Relaxed structures: NaBe4As3

One point defect at a time was put into NaBe4As3: Be vacancy (4-fold site); Na vacancy. The perfect cell has 32 atoms. Its lattice was held, and the atoms relaxed.

NaBe4As3 (R-3m), relaxed in SCAN (GPAW):
{"group": "R-3m", "cell": {"a": 3.776, "c": 31.109}, "sites": [["As", "3b", 0, 0, 0.5], ["As", "6c", 0, 0, 0.2674], ["Be", "6c", 0, 0, 0.1975], ["Be", "6c", 0, 0, 0.4159], ["Na", "3a", 0, 0, 0]]}

A neutral Be vacancy (4-fold site) in NaBe4As3 (R-3m), 32-atom cell, relaxed in r2SCAN (VASP):
{"group": "R3m", "cell": {"a": 7.557, "c": 31.075}, "sites": [["As", "3a", 0, 0, 0.2698], ["As", "3a", 0, 0, 0.4994], ["As", "3a", 0, 0, 0.734], ["As", "9b", 0.0002, 0.5001, 0.2658], ["As", "9b", 0.0017, 0.5008, 0.733], ["As", "9b", 0.1692, 0.3384, 0.8338], ["Be", "3a", 0, 0, 0.1982], ["Be", "3a", 0, 0, 0.4197], ["Be", "3a", 0, 0, 0.5787], ["Be", "9b", 0.0045, 0.5022, 0.8029], ["Be", "9b", 0.0076, 0.5038, 0.4221], ["Be", "9b", 0.1693, 0.3386, 0.912], ["Be", "9b", 0.1719, 0.3438, 0.5289], ["Na", "3a", 0, 0, 0.9996], ["Na", "9b", 0.1721, 0.3443, 0.3342]]}

A neutral Be vacancy (4-fold site) in NaBe4As3 (R-3m), 32-atom cell, relaxed in PBEsol (VASP):
{"group": "R3m", "cell": {"a": 7.513, "c": 31.032}, "sites": [["As", "3a", 0, 0, 0.2697], ["As", "3a", 0, 0, 0.4993], ["As", "3a", 0, 0, 0.7351], ["As", "9b", 0.0017, 0.5008, 0.733], ["As", "9b", 0.1667, 0.3334, 0.5992], ["As", "9b", 0.168, 0.336, 0.8336], ["Be", "3a", 0, 0, 0.1979], ["Be", "3a", 0, 0, 0.4209], ["Be", "3a", 0, 0, 0.5776], ["Be", "9b", 0.0053, 0.5026, 0.8029], ["Be", "9b", 0.0055, 0.5028, 0.4231], ["Be", "9b", 0.1694, 0.3387, 0.9107], ["Be", "9b", 0.1709, 0.3418, 0.5289], ["Na", "3a", 0, 0, 0.9995], ["Na", "9b", 0.1728, 0.3456, 0.3345]]}

A neutral Be vacancy (4-fold site) in NaBe4As3 (R-3m), 32-atom cell, relaxed in SCAN (GPAW):
{"group": "R3m", "cell": {"a": 7.552, "c": 31.109}, "sites": [["As", "3a", 0, 0, 0.2655], ["As", "3a", 0, 0, 0.5007], ["As", "3a", 0, 0, 0.7298], ["As", "9b", 0.0066, 0.5033, 0.4994], ["As", "9b", 0.1668, 0.3337, 0.0679], ["As", "9b", 0.1676, 0.3351, 0.6003], ["Be", "3a", 0, 0, 0.4213], ["Be", "3a", 0, 0, 0.5805], ["Be", "3a", 0, 0, 0.8014], ["Be", "9b", 0.0056, 0.5028, 0.421], ["Be", "9b", 0.0113, 0.5056, 0.8048], ["Be", "9b", 0.1683, 0.3366, 0.5306], ["Be", "9b", 0.17, 0.34, 0.9112], ["Na", "3a", 0, 0, 0.0006], ["Na", "9b", 0.0118, 0.5059, 0.999]]}

A neutral Na vacancy in NaBe4As3 (R-3m), 32-atom cell, relaxed in r2SCAN (VASP):
{"group": "R-3m", "cell": {"a": 7.557, "c": 31.075}, "sites": [["As", "3b", 0, 0, 0.5], ["As", "6c", 0, 0, 0.2673], ["As", "9d", 0, 0.5, 0.5], ["As", "18h", 0.001, 0.5005, 0.7321], ["Be", "6c", 0, 0, 0.1976], ["Be", "6c", 0, 0, 0.4194], ["Be", "18h", 0.0014, 0.5007, 0.1985], ["Be", "18h", 0.0021, 0.501, 0.5831], ["Na", "9e", 0, 0.5, 0]]}

A neutral Na vacancy in NaBe4As3 (R-3m), 32-atom cell, relaxed in PBEsol (VASP):
{"group": "R-3m", "cell": {"a": 7.513, "c": 31.032}, "sites": [["As", "3b", 0, 0, 0.5], ["As", "6c", 0, 0, 0.2671], ["As", "9d", 0, 0.5, 0.5], ["As", "18h", 0.0019, 0.501, 0.732], ["Be", "6c", 0, 0, 0.1975], ["Be", "6c", 0, 0, 0.4208], ["Be", "18h", 0.0017, 0.5009, 0.5808], ["Be", "18h", 0.002, 0.501, 0.1985], ["Na", "9e", 0, 0.5, 0]]}

A neutral Na vacancy in NaBe4As3 (R-3m), 32-atom cell, relaxed in SCAN (GPAW):
{"group": "R-3m", "cell": {"a": 7.552, "c": 31.109}, "sites": [["As", "3b", 0, 0, 0.5], ["As", "6c", 0, 0, 0.2672], ["As", "9d", 0, 0.5, 0.5], ["As", "18h", 0.001, 0.5005, 0.7323], ["Be", "6c", 0, 0, 0.1975], ["Be", "6c", 0, 0, 0.4194], ["Be", "18h", 0.0013, 0.5006, 0.1983], ["Be", "18h", 0.002, 0.501, 0.5831], ["Na", "9e", 0, 0.5, 0]]}
